Relaxed surfaces of Rh2Be3I12 (P622)

Miller indices refer to the conventional cell with roughly a = 12.2 Å, c = 6.3 Å. A slab's termination, or an adsorbate's site, needn't be the most stable one. Unless it was free, the lattice is the bulk crystal's, which may come from another functional.

A (0001) slab (6 Be, 24 I and 4 Rh atoms), relaxed in r2SCAN:
34
Lattice="12.3806 0 0 -6.1903 10.7219 0 0 0 24.2174" pbc="T T F"
I 5.101 1.592 7.17
I 8.451 3.622 7.17
I 1.172 5.214 7.17
I 5.019 5.508 7.17
I -2.261 7.1 7.17
I 1.089 9.13 7.17
Be 6.19 0 8.634
Rh 6.19 3.574 8.634
Be -3.095 5.361 8.634
Be 3.095 5.361 8.634
Rh 0 7.148 8.634
I 7.279 1.592 10.098
I 3.93 3.622 10.098
I -1.172 5.214 10.098
I 7.362 5.508 10.098
I 2.261 7.1 10.098
I -1.089 9.13 10.098
I 5.101 1.592 14.12
I 8.451 3.622 14.12
I 1.172 5.214 14.12
I 5.019 5.508 14.12
I -2.261 7.1 14.12
I 1.089 9.13 14.12
Be 6.19 0 15.584
Rh 6.19 3.574 15.584
Be -3.095 5.361 15.584
Be 3.095 5.361 15.584
Rh 0 7.148 15.584
I 7.279 1.592 17.047
I 3.93 3.622 17.047
I -1.172 5.214 17.047
I 7.362 5.508 17.047
I 2.261 7.1 17.047
I -1.089 9.13 17.047

A (10-11) slab (6 Be, 24 I and 4 Rh atoms), relaxed in r2SCAN with the first 10 atoms held:
34
Lattice="12.3806 0 0 6.1903 12.7772 0 0 0 25.6244" pbc="T T F"
I 8.451 1.537 10.731
I 5.101 8.1 11.27
Rh 6.19 10.559 11.42
I 1.172 0.201 11.597
I 11.209 12.732 11.757
I 16.31 11.395 12.623
I 7.279 5.428 13.002
Be 6.19 7.56 13.364
I 7.279 9.692 13.726
I 3.93 3.725 14.106
I 6.294 5.781 6.721
I 7.107 1.758 7.128
Be 6.197 3.828 7.755
I 3.876 0.06 8.309
I 17.382 11.368 9.141
I 13.522 11.21 9.233
Rh 6.161 0.837 9.496
I 5.168 3.339 9.804
I 8.448 9.814 10.149
Be 15.465 12.051 10.441
Be 9.275 12.063 10.451
I 11.219 2.312 14.91
I 7.339 2.115 15.083
Rh 6.198 4.554 15.301
I 5.135 7.016 15.475
I 2.399 0.773 16.185
Be 9.258 3.009 16.22
Be 3.112 3.077 16.307
I 8.481 5.263 16.549
I 17.779 11.831 17.026
Rh 12.381 1.535 17.056
I 13.512 3.982 17.36
I 5.031 3.766 17.599
I 10.143 2.219 18.32

A (10-12) slab (12 Be, 48 I and 8 Rh atoms), relaxed in r2SCAN with the first 35 atoms held:
68
Lattice="12.3806 0 0 0 22.5418 0 0 0 29.7217" pbc="T T F"
I 7.279 2.319 11.457
I 3.93 0.389 12.083
I 11.209 9.697 12.144
I 7.362 9.976 12.053
Be 6.19 4.285 12.359
I 3.93 8.182 12.635
I 11.209 21.416 12.574
I 7.362 21.136 12.665
I 2.261 19.622 13.155
I 7.279 6.251 13.261
Rh 6.19 0.885 13.461
I 11.292 17.691 13.781
Be 3.095 21.727 14.012
Be 9.285 21.727 14.012
I 5.101 3.222 14.242
Rh 0 20.027 14.563
I 1.089 14.662 14.763
I 8.451 1.291 14.868
I 10.12 12.731 15.389
I 5.019 22.039 15.45
I 1.172 22.318 15.359
Be 0 16.627 15.665
I 5.019 11.216 15.88
I 10.12 20.524 15.941
I 1.172 10.937 15.97
I 8.451 9.422 16.461
I 1.089 18.593 16.566
Rh 0 13.228 16.766
I 5.101 7.491 17.087
Be 3.095 11.528 17.317
Be 9.285 11.528 17.317
I 11.292 15.564 17.548
Rh 6.19 9.828 17.868
I 7.279 4.462 18.069
I 2.261 13.633 18.174
I 0.908 12.776 8.25
I 11.978 16.63 8.768
I 10.075 10.768 8.864
I 1.161 8.956 9.274
I 5.01 9.063 9.274
Be 0.461 14.683 9.737
I 8.454 7.327 9.829
Rh 12.361 11.203 10.218
I 5.116 5.347 10.471
Be 3.075 9.414 10.685
Be 9.292 9.432 10.701
I 2.37 15.548 10.842
I 11.336 13.463 11.238
Rh 6.193 7.693 11.253
I 2.288 11.521 11.574
I 7.354 12.116 18.662
I 3.907 2.587 18.806
I 11.2 11.833 18.763
I 11.234 0.933 18.958
Be 6.214 6.456 18.968
I 7.313 0.704 19.129
I 3.933 10.327 19.251
I 7.29 8.407 19.876
I 2.384 21.726 19.947
Rh 6.252 3.011 20.072
Be 9.278 1.214 20.388
Be 3.213 1.342 20.742
I 5.259 5.348 20.932
Rh 0.064 22.371 20.97
I 8.601 3.306 21.369
I 5.152 1.623 22.122
I 1.246 1.845 22.102
I 10.131 22.342 22.195
